Relaxed structures from a DFT study of the (210) twin boundary in monoclinic HfO2

They can include metastable forms and reference structures, such as a clean host or a free molecule. Learned potentials proposed many of the starting structures, and made any amorphous part.

One form of the boundary (52 Hf and 104 O atoms), relaxed in r2SCAN:
156
Lattice="5.2949 0 0 -0.8414 11.5256 0 -1.4613 3.6387 29.6094" pbc="T T T"
O 0.468 4.835 0.056
Hf 3.111 8.519 0.221
O 4.393 10.211 0.348
O 1.737 10.283 0.308
O 3.111 4.047 0.433
Hf 4.009 0.294 1.132
Hf 0.446 6.568 1.161
O 1.339 2.814 1.83
O 1.876 8.106 1.944
O 4.531 8.185 1.914
Hf 0.542 9.89 2.05
O 3.998 2.025 2.245
O -0.358 11.698 2.324
Hf 3.092 3.844 2.445
O 4.37 5.533 2.616
O 1.718 5.627 2.578
O 2.328 10.86 2.708
Hf 0.506 1.879 3.448
Hf 3.149 7.174 3.376
O 0.525 9.735 4.127
O 1.852 3.536 4.21
O 4.522 3.517 4.225
Hf 0.489 5.247 4.318
O 3.147 8.929 4.392
O 2.059 1.023 4.483
O -0.356 7.076 4.521
Hf 2.204 10.737 4.805
O 2.214 6.253 4.976
O 4.541 0.91 5.097
Hf 3.144 2.54 5.487
Hf -0.459 8.829 5.64
O 0.434 4.981 6.445
O 3.506 10.254 6.515
O 0.841 10.564 6.673
O 1.654 1.882 6.785
O 3.635 7.534 6.812
O 3.092 4.264 6.885
Hf 2.146 6.142 7.014
Hf -0.756 11.909 7.044
O 0.848 7.981 7.091
O 4.367 2.251 7.299
Hf -0.486 4.235 8.111
Hf 2.551 1.853 8.51
Hf -0.591 7.515 8.462
Hf 1.73 9.968 8.739
O 2.969 11.708 8.701
O 3.55 5.814 8.767
O 0.87 6.012 8.827
O 0.275 11.951 8.942
O 2.724 8.273 9.207
O 1.099 3.014 9.409
O -0.039 9.166 9.451
O 3.792 3.089 9.63
Hf -0.203 1.448 10.334
Hf 2.34 6.511 10.439
O 1.649 10.31 10.843
O 3.178 1.448 11.29
Hf 2.356 3.444 11.297
O 1.087 5.085 11.298
O 3.571 5.108 11.282
O -1.029 11.214 11.357
Hf -0.168 9.379 11.55
O 1.126 7.607 11.714
O 3.821 7.648 11.654
O 0.603 2.341 11.901
Hf -0.286 6.006 12.498
Hf 2.419 11.286 12.469
O 2.461 3.447 13.318
O 3.653 9.682 13.261
O 0.999 9.777 13.272
Hf 2.376 7.98 13.481
O -0.233 4.326 13.702
O 3.275 6.198 13.803
O 1.141 12.239 13.924
Hf 0.632 2.506 13.959
O 3.772 12.351 13.962
O 0.629 6.952 14.115
Hf -0.312 10.705 14.713
Hf 3.304 4.46 14.896
O 2.364 8.212 15.494
O -0.78 2.813 15.648
Hf 2.361 12.658 15.65
O 1.851 2.926 15.685
O -0.282 8.966 15.806
O 3.225 10.838 15.907
Hf 0.616 7.184 16.128
O 1.993 5.388 16.337
O -0.661 5.483 16.349
O 0.531 11.717 16.291
Hf 0.574 3.878 17.14
Hf 3.278 9.158 17.112
O 2.389 12.823 17.708
O 1.866 7.557 17.896
O -0.829 7.516 17.956
Hf 3.16 5.786 18.06
O 4.021 3.951 18.252
O -0.579 10.057 18.328
O 1.905 10.079 18.311
Hf 0.636 11.72 18.313
O -0.186 13.717 18.32
O 1.343 4.854 18.766
Hf 0.652 8.653 19.17
Hf 3.195 13.716 19.276
O -0.8 12.076 19.979
O 3.031 5.999 20.159
O 1.893 12.151 20.2
O 0.269 6.891 20.403
O 2.718 3.213 20.668
O 2.122 9.152 20.782
O -0.558 9.35 20.842
O 0.023 3.457 20.908
Hf 1.262 5.196 20.87
Hf 3.583 7.65 21.148
Hf 0.441 13.311 21.1
Hf 3.478 10.929 21.498
O -1.375 12.913 22.311
O 2.144 7.184 22.518
Hf 3.748 3.255 22.566
Hf 0.846 9.022 22.595
O -0.1 10.9 22.724
O -0.643 7.63 22.797
O 1.338 13.282 22.825
O 2.151 4.6 22.937
O -0.514 4.911 23.094
O 2.559 10.183 23.165
Hf 3.451 6.335 23.969
Hf -0.152 12.624 24.122
O -1.549 14.255 24.513
O 0.778 8.912 24.633
Hf 0.788 4.427 24.804
O 3.348 8.088 25.088
O 0.933 14.142 25.127
O -0.154 6.235 25.218
Hf 2.503 9.917 25.291
O -1.53 11.648 25.384
O 1.14 11.628 25.4
O 2.468 5.429 25.482
Hf -0.157 7.99 26.234
Hf 2.486 13.286 26.161
O 0.664 4.305 26.902
O 1.274 9.538 27.031
O -1.378 9.632 26.993
Hf -0.1 11.321 27.164
O 3.35 3.466 27.286
O -1.006 13.14 27.364
Hf 2.45 5.274 27.559
O -1.539 6.979 27.696
O 1.116 7.059 27.665
O 1.653 12.35 27.779
Hf 2.547 8.597 28.448
Hf -1.017 14.871 28.478
O -0.119 11.118 29.177
O 1.255 4.881 29.301
O -1.401 4.953 29.262
Hf -0.119 6.645 29.388
O 2.524 10.33 29.553

One form of the boundary (56 Hf and 112 O atoms), relaxed in r2SCAN:
168
Lattice="5.2949 0 0 -0.8414 11.5256 0 0.2015 -5.5693 31.9909" pbc="T T T"
Hf 1.348 2.618 0.002
Hf 3.105 8.908 -0.002
O 4.002 5.127 0.698
O -0.764 10.435 0.789
O 1.888 10.505 0.768
Hf 4.021 0.691 0.947
O 1.358 4.381 1.093
O 3.099 2.491 1.224
Hf 0.459 6.198 1.318
O 4.371 7.952 1.443
O 1.733 7.87 1.458
O 0.459 1.763 1.612
Hf 0.513 9.497 2.233
Hf 3.109 4.221 2.295
O 4.062 0.472 2.998
O 4.52 5.796 3.05
O 1.89 5.881 3.081
Hf 3.164 7.581 3.199
O 1.361 -0.278 3.257
O 2.277 9.364 3.404
Hf 0.454 1.512 3.708
O 4.361 3.234 3.7
O 1.727 3.332 3.815
O -0.416 8.587 3.84
Hf 0.515 4.96 4.425
Hf 3.079 -0.406 4.522
O 1.95 1.202 5.213
O 3.198 7.242 5.313
Hf 3.099 2.853 5.463
O 4.573 1.325 5.551
O 0.632 6.667 5.669
O 0.959 9.938 5.72
O 4.354 4.514 5.774
Hf -0.476 8.481 5.903
O 3.471 10.225 5.957
O 1.755 4.47 6.152
Hf 2.231 6.525 6.999
Hf 2.049 9.823 7.368
Hf -0.032 4.092 7.452
O 0.918 8.108 7.641
O 3.726 2.701 7.656
O 3.522 8.276 7.696
Hf -0.099 0.793 7.776
O 1.092 2.445 7.828
O 0.89 -0.967 8.124
O 3.433 -0.099 8.411
O 3.809 5.251 8.367
O 1.202 5.356 8.499
Hf 2.469 3.655 9.18
Hf -0.311 8.786 9.348
O 5.096 1.08 9.828
O 0.565 3.74 10.233
Hf -0.289 5.7 10.194
O 0.924 7.379 10.162
O 3.73 7.362 10.193
O 2.462 1.947 10.285
Hf 3.301 0.117 10.524
O 1.995 -1.607 10.579
O 4.609 -1.646 10.625
O 3.261 4.563 10.798
Hf 0.627 2.06 11.434
Hf 2.354 8.268 11.408
O 1.847 0.424 12.204
O 4.489 0.521 12.233
O -0.217 5.727 12.214
Hf 0.559 -1.277 12.386
O 2.4 6.584 12.592
O 0.611 8.462 12.702
Hf 3.27 4.758 12.836
O 4.638 2.98 12.892
O 1.974 3.067 12.918
O 3.252 9.244 13.021
Hf 3.2 1.453 13.687
Hf 0.634 6.717 13.786
O 0.554 -1.036 14.408
O 1.844 5.078 14.539
Hf 0.55 3.388 14.646
O 4.489 5.16 14.58
O 3.213 -0.275 14.785
O 1.445 1.578 14.896
Hf 4.103 -2.098 15.052
O 1.984 7.718 15.232
O 4.626 7.655 15.191
O 4.081 2.372 15.29
Hf 1.454 -0.149 16.007
Hf 3.201 6.105 15.984
O 0.574 3.584 16.701
O 2.671 -1.762 16.759
O 0.029 -1.699 16.8
Hf 0.552 8.054 16.938
O 3.21 4.379 17.095
O 1.442 6.231 17.206
Hf 4.105 2.568 17.345
O 0.166 0.797 17.411
O 2.811 0.879 17.451
O 4.101 6.992 17.583
Hf 4.021 -0.761 18.205
Hf 1.455 4.503 18.304
O 1.403 -3.287 18.97
O 2.681 2.89 19.073
O 0.017 2.977 19.099
Hf 1.385 1.198 19.155
O 4.044 -2.506 19.289
O 2.255 -0.628 19.399
Hf 4.096 7.233 19.605
O 4.872 0.229 19.776
O 0.166 5.436 19.758
O 2.808 5.533 19.787
Hf 2.301 -2.311 20.583
Hf 4.028 3.896 20.557
O 1.394 1.393 21.193
O 0.046 7.603 21.366
O 2.66 7.564 21.412
Hf 1.354 5.84 21.467
O 2.193 4.009 21.706
O 0.925 -1.405 21.798
O 3.731 -1.423 21.829
Hf 4.944 0.256 21.797
O 4.09 2.216 21.758
O -0.441 4.876 22.163
Hf 4.966 -2.83 22.643
Hf 2.186 2.301 22.811
O 3.453 0.601 23.492
O 0.846 0.705 23.624
O 1.222 6.055 23.58
O 3.765 6.923 23.867
O 3.563 3.511 24.163
Hf 4.754 5.164 24.214
O 1.133 -2.32 24.294
O 3.737 -2.152 24.35
O 0.929 3.255 24.335
Hf 4.687 1.864 24.539
Hf 2.606 -3.866 24.623
Hf 2.424 -0.569 24.992
O 2.9 1.487 25.839
O 1.184 -4.269 26.034
Hf 5.131 -2.524 26.088
O 0.301 1.442 26.216
O 3.696 -3.981 26.271
O 4.023 -0.71 26.322
O 0.082 4.631 26.44
Hf 1.556 3.103 26.527
O 1.457 -1.285 26.678
O 2.705 4.755 26.778
Hf 1.576 6.362 27.469
Hf 4.14 0.997 27.566
O 5.071 -2.631 28.151
O 2.928 2.624 28.176
O 0.294 2.722 28.291
Hf 4.201 4.445 28.283
O 2.378 -3.408 28.587
O 3.294 6.235 28.733
Hf 1.491 -1.624 28.792
O 2.765 0.076 28.91
O 0.135 0.16 28.941
O 0.593 5.484 28.993
Hf 1.546 1.735 29.696
Hf 4.142 -3.541 29.758
O 4.196 4.193 30.379
O 0.284 -1.995 30.548
O 2.922 -1.913 30.533
Hf 4.196 -0.242 30.673
O 1.556 3.465 30.767
O 3.297 1.575 30.898
Hf 0.634 5.265 31.044
O 2.767 -4.548 31.223
O 5.419 -4.479 31.202
O 0.653 0.829 31.293

One form of the boundary (112 Hf and 224 O atoms), relaxed in r2SCAN:
336
Lattice="10.5898 0 0 -0.8414 11.5256 0 0.4784 0.335 32.247" pbc="T T T"
Hf 3.081 8.911 0.046
Hf 8.362 8.876 0.054
O 3.986 5.15 0.709
O 9.286 5.155 0.692
O 4.511 10.436 0.841
O 1.866 10.529 0.804
O 7.152 10.513 0.798
Hf 4.005 0.698 0.885
Hf 9.294 0.676 0.87
O 9.813 10.438 0.864
O 1.363 4.374 1.029
O 6.644 4.352 1.059
O 3.126 2.508 1.179
O 8.419 2.504 1.173
Hf 5.74 6.158 1.34
Hf 0.481 6.155 1.355
O 4.393 7.954 1.444
O 0.479 1.691 1.522
O 1.736 7.88 1.487
O 7.027 7.854 1.486
O 9.695 7.941 1.452
O 5.787 1.693 1.559
Hf 8.38 4.251 2.25
Hf 0.507 9.472 2.307
Hf 5.783 9.468 2.298
Hf 3.107 4.211 2.351
O 3.968 0.524 2.946
O 9.264 0.522 2.923
O 9.852 5.728 3.077
O 4.54 5.791 3.102
O 7.171 5.815 3.093
O 1.886 5.851 3.094
Hf 8.504 7.528 3.151
Hf 3.204 7.564 3.167
O 2.302 9.401 3.426
O 7.601 9.357 3.394
O 5.738 11.208 3.432
Hf 0.471 1.572 3.531
O 0.473 11.245 3.456
Hf 5.678 1.587 3.588
O 1.593 3.273 3.562
O 4.495 3.329 3.626
O 9.628 3.295 3.727
O 7.058 3.214 3.763
O -0.328 8.54 3.877
O 4.951 8.557 3.886
Hf 0.536 4.773 4.51
Hf 5.732 4.766 4.538
Hf 2.285 11.136 4.53
Hf 7.579 11.063 4.477
O 3.279 7.212 5.143
O 8.599 7.191 5.13
O 9.805 1.151 5.291
Hf 8.481 2.853 5.348
O 4.479 1.174 5.397
O 7.191 1.194 5.362
O 1.907 1.268 5.475
O 0.573 6.584 5.701
O 5.824 6.596 5.722
O 8.959 10.073 5.686
O 2.251 4.439 5.807
O 3.62 10.076 5.755
O 7.459 4.509 5.874
Hf -0.507 8.339 6.035
O 6.276 9.945 5.995
O 0.98 9.992 6.009
Hf 4.762 8.336 6.055
O 4.923 3.81 6.241
O 10.175 3.838 6.159
Hf -0.361 11.515 6.447
Hf 4.957 11.491 6.439
Hf 3.112 2.711 6.531
Hf 2.357 6.315 6.682
Hf 7.627 6.38 6.681
O 3.105 8.125 7.486
O 8.422 8.153 7.467
O 3.838 5.529 7.873
O 9.123 5.584 7.863
Hf 2.147 9.911 7.871
Hf 7.378 9.878 7.919
O 8.846 11.327 7.911
O 3.584 11.374 7.937
O 1.653 0.151 8.099
O 1.797 2.99 8.134
O 6.123 11.602 8.072
Hf 0.052 4.19 8.181
Hf 5.471 4.188 8.233
O 1.287 5.871 8.348
O 0.401 8.747 8.276
O 5.665 8.717 8.293
O 4.217 2.448 8.362
O 6.594 5.881 8.364
O 6.812 2.711 8.634
O 9.702 2.458 8.685
Hf 0.147 0.781 9.414
Hf 5.585 0.945 9.353
Hf 2.957 5.916 9.656
Hf 8.257 5.976 9.676
O 7.46 9.737 9.938
O 2.197 9.776 9.9
Hf 2.901 2.742 10.147
O 4.39 4.396 10.094
O 9.657 4.506 10.122
Hf 8.212 2.744 10.232
Hf 0.394 8.787 10.343
Hf 5.632 8.818 10.414
O 4.8 10.656 10.398
O 3.833 0.97 10.508
O 1.78 4.5 10.472
O 7.11 4.551 10.53
O -0.552 10.559 10.452
O 9.039 0.876 10.583
O 4.352 7.106 10.676
O 9.649 7.157 10.701
O 1.2 1.795 10.811
O 1.681 7.086 10.799
O 6.965 7.112 10.831
O 6.504 1.735 10.966
Hf 0.318 5.507 11.606
Hf 5.622 5.51 11.623
Hf 3.005 10.743 11.589
Hf 8.248 10.682 11.671
O 3.008 2.903 12.251
O 8.312 2.906 12.317
O 4.19 9.134 12.337
O 1.54 9.235 12.302
O 6.806 9.226 12.343
Hf 2.9 7.505 12.544
O 9.449 9.126 12.462
Hf 8.196 7.492 12.581
O 0.333 3.788 12.711
O 5.626 3.792 12.734
O 3.774 5.628 12.688
O 9.094 5.641 12.723
Hf 1.206 1.948 12.909
O 2.545 0.165 13.003
O 10.488 0.246 13.046
Hf 6.5 1.945 12.973
O 7.839 0.148 13.079
O 5.186 0.242 13.059
O 6.44 6.441 13.213
O 1.148 6.458 13.19
Hf 3.815 3.883 13.832
Hf 0.273 10.142 13.772
Hf 5.562 10.153 13.811
Hf 9.122 3.891 13.869
O 2.389 2.349 14.643
O 5.039 2.274 14.647
O 10.345 2.273 14.632
O 2.944 7.648 14.56
O 8.227 7.648 14.595
O 7.701 2.353 14.706
Hf 3.756 0.566 14.768
Hf 9.065 0.57 14.805
O 0.301 8.446 14.947
O 5.589 8.439 14.938
O 3.801 10.275 15.028
O 9.111 10.29 15.055
Hf 1.173 6.621 15.226
O 2.531 4.839 15.264
O 7.824 4.847 15.295
O -0.117 4.92 15.335
O 5.171 4.92 15.331
Hf 6.467 6.62 15.254
O 1.152 11.08 15.4
O 6.446 11.072 15.442
Hf 1.091 3.281 16.07
Hf 6.387 3.294 16.086
Hf 3.839 8.567 16.161
Hf 9.136 8.58 16.177
O 3.781 0.789 16.805
O 9.074 0.781 16.847
O 5.056 6.941 16.916
O 10.344 6.94 16.912
Hf 3.76 5.24 16.993
Hf 9.054 5.239 17.021
O 2.403 7.013 16.952
O 7.696 7.022 16.983
O 1.115 1.571 17.192
O 6.425 1.586 17.219
O 4.638 3.422 17.309
O 9.926 3.415 17.3
Hf 1.162 11.291 17.442
O 2.526 9.507 17.541
Hf 6.471 11.294 17.479
O 7.838 9.512 17.604
O -0.118 9.587 17.616
O 5.188 9.586 17.6
O 2 4.213 17.652
O 7.282 4.213 17.687
Hf 4.665 1.707 18.436
Hf 1.105 7.969 18.378
Hf 6.412 7.977 18.415
Hf 9.953 1.718 18.475
O 3.786 5.42 19.034
O 9.079 5.403 19.057
O -0.262 11.615 19.201
O 5.041 11.619 19.188
O 2.388 11.712 19.168
O 7.682 11.696 19.244
Hf 3.727 9.915 19.274
Hf 9.021 9.913 19.338
O 1.133 6.219 19.524
O 4.601 8.069 19.513
O 9.894 8.073 19.536
O 6.452 6.233 19.559
Hf 2.031 4.369 19.666
Hf 7.327 4.356 19.703
O 0.778 2.735 19.785
O 3.421 2.635 19.904
O 8.687 2.625 19.945
O 6.037 2.727 19.91
O 1.914 8.954 19.931
O 7.218 8.957 19.996
Hf 1.979 1.179 20.576
Hf 4.604 6.35 20.625
Hf 9.908 6.354 20.641
Hf 7.222 1.117 20.658
O 3.723 10.126 21.281
O 3.262 4.749 21.416
O 8.546 4.774 21.448
O 9.027 10.066 21.436
O 0.577 4.703 21.546
O 5.875 4.755 21.571
O 3.117 7.309 21.717
O 6.394 10.89 21.739
O 1.188 10.985 21.664
O 5.427 1.205 21.849
O 10.779 1.301 21.795
Hf 4.595 3.043 21.833
O 8.447 7.36 21.775
Hf 9.832 3.073 21.904
Hf 2.014 9.117 22.015
O 0.57 7.354 22.125
Hf 7.325 9.119 22.1
O 5.836 7.464 22.153
O 2.767 2.123 22.309
O 8.03 2.084 22.347
Hf 1.97 5.885 22.571
Hf 7.27 5.945 22.591
Hf 10.08 11.079 22.833
Hf 4.642 10.915 22.894
O 3.415 9.149 23.613
O 0.524 9.402 23.562
O 3.633 5.98 23.883
O 8.94 5.99 23.899
O 6.009 9.413 23.885
O 4.562 3.143 23.954
O 9.826 3.114 23.971
Hf 4.756 7.672 24.014
Hf 10.175 7.671 24.066
O 8.43 8.871 24.113
O 8.574 11.709 24.148
O 4.104 0.259 24.175
O 1.381 0.534 24.336
O 6.643 0.486 24.31
Hf 2.849 1.983 24.328
Hf 8.08 1.949 24.376
O 1.104 6.276 24.384
O 6.389 6.332 24.374
O 1.805 3.708 24.78
O 7.121 3.736 24.761
Hf 2.6 5.481 25.566
Hf 7.87 5.546 25.565
Hf 7.114 9.15 25.716
Hf 10.587 0.346 25.8
Hf 5.27 0.369 25.808
O 5.303 8.05 26.006
O 0.052 8.023 26.088
O 9.246 1.868 26.238
Hf 5.464 3.525 26.192
Hf 10.734 3.521 26.212
O 3.951 1.916 26.253
O 2.767 7.351 26.373
O 7.976 7.422 26.44
O 6.607 1.784 26.492
O 4.403 5.264 26.525
O 9.653 5.277 26.547
O 1.268 1.787 26.561
O 8.32 10.593 26.772
O 5.748 10.686 26.85
Hf 1.745 9.007 26.899
O 3.036 10.666 26.885
O 0.422 10.71 26.956
O 6.948 4.648 27.104
O 1.628 4.67 27.117
Hf 7.942 0.724 27.717
Hf 4.495 7.095 27.709
Hf 9.69 7.087 27.737
Hf 2.648 0.797 27.77
O 5.276 3.304 28.361
O 10.555 3.321 28.37
O 0.598 8.566 28.52
O 3.169 8.646 28.484
O 5.731 8.532 28.621
O 8.634 8.587 28.685
Hf 4.549 10.273 28.659
Hf 9.756 10.289 28.717
O 9.754 0.615 28.791
O 4.489 0.653 28.815
O 7.925 2.459 28.821
O 2.626 2.504 28.853
Hf 1.723 4.333 29.096
Hf 7.022 4.297 29.08
O 5.686 6.069 29.145
O 3.056 6.046 29.154
O 8.34 6.009 29.153
O 0.375 6.132 29.17
O 0.963 11.338 29.324
O 6.259 11.336 29.301
Hf 4.444 2.393 29.949
Hf 9.72 2.389 29.94
Hf 7.119 7.649 29.896
Hf 1.846 7.61 29.997
O 4.44 10.167 30.688
O 9.748 10.169 30.725
O 0.532 3.92 30.795
O 5.834 3.906 30.803
O 3.2 4.007 30.761
O 8.491 3.98 30.76
Hf 4.486 5.703 30.907
Hf 9.746 5.706 30.892
O 1.808 9.357 31.074
O 7.1 9.353 31.068
O 3.582 7.509 31.188
O 8.863 7.486 31.218
O 3.074 1.348 31.449
O 8.361 1.331 31.443
O 0.413 1.422 31.383
O 5.715 1.424 31.406
Hf 0.933 11.184 31.377
Hf 6.221 11.163 31.362
O 6.241 6.71 31.538
O 0.941 6.705 31.555
Hf 7.145 2.949 32.201
Hf 1.864 2.984 32.193

One form of the boundary (52 Hf and 104 O atoms), relaxed in r2SCAN:
156
Lattice="5.2949 0 0 -0.8414 11.5256 0 -0.0181 4.6574 29.9919" pbc="T T T"
O 3.078 4.818 0.101
Hf 0.483 8.484 0.257
O 1.749 10.199 0.34
O 4.405 10.276 0.285
O 0.441 4.075 0.387
Hf 1.357 0.282 1.145
Hf 3.079 6.519 1.244
O 3.981 2.844 1.795
O 1.888 8.174 1.949
O 4.558 8.063 1.966
Hf 3.211 9.884 1.997
O 1.322 2.054 2.296
O 2.307 11.708 2.278
Hf 0.425 3.921 2.39
O 1.588 5.591 2.479
O -0.328 10.88 2.719
O 4.304 5.625 2.759
Hf 3.147 1.913 3.359
Hf 0.5 7.101 3.387
O 3.291 9.533 3.979
O 4.556 3.475 4.193
O 1.958 3.543 4.325
O 4.518 0.894 4.596
O 2.356 6.876 4.567
O 0.565 8.919 4.553
O 1.847 0.771 4.847
Hf 3.338 5.133 4.824
Hf -0.515 10.648 4.867
O -0.175 6.172 5.136
Hf 0.536 2.315 5.314
Hf 2.342 8.666 5.532
O 3.109 10.464 6.295
O 4.294 2.235 6.722
Hf 2.118 12.183 6.696
O 3.8 7.966 6.83
O 3.449 5.124 6.866
O 1.569 2.199 7.038
O 0.376 10.891 7.013
O 1.23 8.012 7.126
Hf -0.101 6.429 7.19
O 0.876 4.692 7.555
Hf 0.098 2.903 8.319
Hf 2.749 8.079 8.542
O 2.048 11.931 8.746
Hf 2.543 4.88 8.983
O 4.054 6.539 9.02
Hf 0.257 10.905 9.05
O 1.416 6.655 9.232
O 3.623 3.154 9.311
O -0.721 12.646 9.302
O 4.161 9.315 9.544
O 1.469 9.234 9.669
O 1.053 3.763 9.873
Hf 0.064 7.676 10.506
Hf 2.729 12.872 10.5
O 2.719 5.125 11.122
O 1.239 11.391 11.119
Hf 2.644 9.69 11.444
O 3.821 11.351 11.395
O 0.069 5.946 11.579
O 3.531 7.816 11.554
Hf 0.968 4.111 11.849
O 2.327 2.303 11.918
O 4.95 2.41 11.926
O 0.9 8.61 12.069
Hf 0.02 12.302 12.64
Hf 3.558 6.044 12.698
O 4.787 4.447 13.51
O 2.675 9.814 13.459
O 2.159 4.515 13.551
Hf 3.529 2.718 13.674
O 0.04 10.59 13.795
O 3.599 12.464 13.963
O 2.28 7.009 14.141
Hf 0.923 8.781 14.124
O 4.921 7.084 14.2
O 0.923 13.221 14.281
Hf 0.833 5.45 14.952
Hf 3.602 10.734 15.04
O 3.513 2.963 15.711
O -0.485 9.099 15.792
Hf 3.513 7.402 15.868
O 2.155 9.174 15.851
O 0.836 3.719 16.029
O 4.395 5.593 16.196
Hf 0.906 13.465 16.318
O 2.277 11.668 16.441
O 1.761 6.369 16.533
O -0.352 11.736 16.481
Hf 0.878 10.139 17.294
Hf 4.415 3.881 17.352
O 3.536 7.573 17.922
Hf 3.467 12.072 18.143
O -0.515 13.773 18.066
O 2.108 13.88 18.074
O 0.904 8.367 18.438
O 4.366 10.237 18.413
Hf 1.792 6.493 18.548
O 0.614 4.832 18.597
O 3.196 4.792 18.872
O 1.716 11.058 18.87
Hf 1.706 3.311 19.492
Hf 4.371 8.507 19.485
O 3.382 12.42 20.119
O 2.967 6.949 20.323
O 0.274 6.869 20.448
O 5.156 3.537 20.69
O 0.813 13.029 20.681
O 3.019 9.528 20.759
Hf 4.178 5.278 20.942
O 0.381 9.644 20.972
Hf 1.892 11.303 21.009
O 2.387 4.252 21.246
Hf 1.686 8.104 21.45
Hf 4.337 13.281 21.672
O 3.559 11.491 22.437
Hf 4.536 9.754 22.802
O 3.206 8.171 22.866
O 4.059 5.292 22.978
O 2.867 13.985 22.953
O 0.986 11.059 23.126
O 0.635 8.217 23.162
Hf 2.318 4 23.296
O 0.141 13.948 23.27
O 1.326 5.719 23.697
Hf 2.093 7.517 24.46
Hf 3.899 13.868 24.678
O 4.61 10.011 24.856
Hf 4.95 5.535 25.125
O 2.588 15.412 25.145
Hf 1.097 11.05 25.168
O 3.87 7.264 25.439
O 2.079 9.307 25.425
O -0.083 15.289 25.396
O 2.478 12.64 25.667
O -0.121 12.708 25.799
O 1.145 6.65 26.013
Hf 3.935 9.082 26.605
Hf 1.288 14.27 26.633
O 0.131 10.558 27.233
O 4.763 5.303 27.272
O 2.847 10.592 27.513
Hf 4.01 12.262 27.601
O 2.128 4.476 27.714
O 3.114 14.129 27.696
Hf 1.224 6.299 27.995
O 2.547 8.009 28.043
O -0.123 8.12 28.026
O 0.455 13.339 28.197
Hf 1.357 9.664 28.748
Hf 3.078 15.901 28.847
O 3.994 12.108 29.605
O 0.03 5.907 29.707
O 2.686 5.984 29.651
Hf 3.952 7.699 29.735
O 1.358 11.365 29.891
